Relaxed surfaces of CsCuGeSe3 (Fddd)

Miller indices refer to the conventional cell with roughly a = 19.0 Å, b = 14.2 Å, c = 24.6 Å. A slab's termination, or an adsorbate's site, needn't be the most stable one. Unless it was free, the lattice is the bulk crystal's, which may come from another functional.

A (012) slab (24 Cs, 24 Cu, 24 Ge and 72 Se atoms), relaxed in r2SCAN with the first 76 atoms held:
144
Lattice="18.6166 0 0 9.3083 19.0759 0 0 0 32.1873" pbc="T T F"
Ge 8.591 15.644 12.544
Ge 14.679 15.644 12.544
Ge 17.9 15.644 12.544
Ge 23.987 15.644 12.544
Se 16.323 17.45 12.63
Se 22.734 17.625 12.715
Se 9.809 17.611 12.754
Se 8.771 3.503 12.924
Se 14.463 3.462 12.933
Se 2.36 3.566 13.107
Cu 11.635 16.488 13.497
Cu 20.944 16.513 13.525
Cs 13.073 11.947 13.567
Cs 8.419 7.315 13.722
Cs 19.506 11.761 13.732
Cu 6.981 2.563 13.929
Cs 14.852 7.129 13.887
Cu 16.29 2.588 13.957
Se 25.565 15.51 14.346
Se 13.461 15.614 14.521
Se 19.153 15.573 14.53
Se 5.191 1.451 14.739
Se 18.116 1.465 14.7
Se 11.602 1.626 14.824
Ge 3.938 3.432 14.91
Ge 10.025 3.432 14.91
Ge 13.246 3.432 14.91
Ge 19.334 3.432 14.91
Se 11.602 5.237 14.996
Se 5.191 5.412 15.081
Se 18.116 5.398 15.121
Se 22.77 10.325 15.3
Se 9.845 10.366 15.29
Se 16.256 10.429 15.474
Cu 6.981 4.3 15.892
Cu 16.29 4.276 15.864
Cs 24.16 18.81 15.934
Cs 10.198 14.178 16.089
Cs 17.727 18.624 16.099
Cu 11.635 9.427 16.296
Cu 20.944 9.451 16.323
Cs 22.381 13.992 16.254
Se 2.36 3.297 16.713
Se 8.771 3.36 16.897
Se 14.463 3.401 16.888
Se 13.426 8.314 17.106
Se 19.118 8.328 17.067
Se 7.014 8.489 17.191
Ge 5.371 10.295 17.277
Ge 8.592 10.295 17.277
Ge 14.679 10.295 17.277
Ge 17.9 10.295 17.277
Se 7.014 12.101 17.363
Se 13.426 12.276 17.448
Se 19.118 12.261 17.487
Se 8.771 17.229 17.657
Se 14.463 17.189 17.666
Se 20.977 17.292 17.841
Cu 20.944 11.139 18.231
Cs 3.765 6.598 18.301
Cu 11.635 11.163 18.258
Cs 17.727 1.966 18.455
Cs 10.198 6.411 18.465
Cs 5.544 1.78 18.62
Cu 16.29 16.314 18.69
Cu 25.598 16.29 18.662
Se 16.256 10.161 19.08
Se 9.845 10.224 19.264
Se 22.77 10.264 19.254
Se 18.116 15.192 19.433
Se 23.808 15.178 19.473
Se 11.602 15.352 19.558
Ge 10.025 17.158 19.644
Ge 13.246 17.158 19.644
Ge 19.334 17.158 19.644
Ge 22.554 17.158 19.644
Se 5.38 9.516 8.073
Se 17.934 9.455 8.169
Se 11.662 8.312 8.319
Cu 6.919 8.103 8.937
Cu 16.404 8.003 8.961
Cs 16.159 12.556 9.176
Se 14.97 6.365 9.548
Se 21.01 7.432 9.569
Se 8.338 6.503 9.673
Ge 22.601 9.255 9.92
Ge 13.25 7.866 10.04
Ge 19.385 9.173 9.969
Cs 6.813 12.385 10.034
Ge 10.132 7.96 10.13
Se 20.93 10.995 10.095
Se 13.493 15.61 10.534
Se 19.095 15.684 10.548
Se 25.589 15.946 10.79
Se 14.114 9.905 10.907
Se 9.394 9.93 11.15
Cu 7.222 9.217 11.162
Cu 16.252 9.236 11.203
Cs 18.035 5.302 11.33
Cs 5.114 5.632 11.349
Cs 10.684 0.498 11.373
Cu 11.604 14.825 11.536
Cu 20.936 14.798 11.524
Se 11.718 6.832 11.568
Cs 3.591 0.102 11.754
Se 18.31 8.823 12.047
Se 5.099 9.134 11.977
Se 9.802 13.659 12.302
Se 22.73 13.682 12.345
Se 16.298 13.836 12.615
Se 11.627 18.967 19.572
Se 14.504 0.044 19.842
Se 8.815 0.067 19.885
Se 18.923 4.904 20.14
Se 13.518 4.593 20.211
Cs 15.026 13.624 20.433
Se 6.899 6.894 20.619
Cu 16.321 17.977 20.651
Cu 25.606 18.005 20.663
Cs 13.503 8.095 20.838
Cs 7.932 13.228 20.814
Cs 19.199 8.425 20.857
Se 9.223 3.797 21.038
Cu 2.364 4.491 20.984
Cu 11.395 4.509 21.026
Se 4.503 3.822 21.281
Se 20.952 16.856 21.398
Se 8.83 17.118 21.64
Se 14.432 17.192 21.653
Se 16.303 2.731 22.092
Ge 8.485 5.767 22.058
Ge 5.367 5.86 22.147
Cs 11.803 1.342 22.153
Ge 17.849 4.553 22.219
Ge 14.632 4.472 22.268
Se 10.278 7.223 22.514
Se 16.223 6.295 22.618
Se 3.647 7.362 22.64
Cs 2.457 1.171 23.011
Cu 20.829 5.724 23.227
Cu 11.698 5.623 23.251
Se 6.955 5.414 23.869
Se 19.3 4.271 24.019
Se 13.237 4.211 24.115
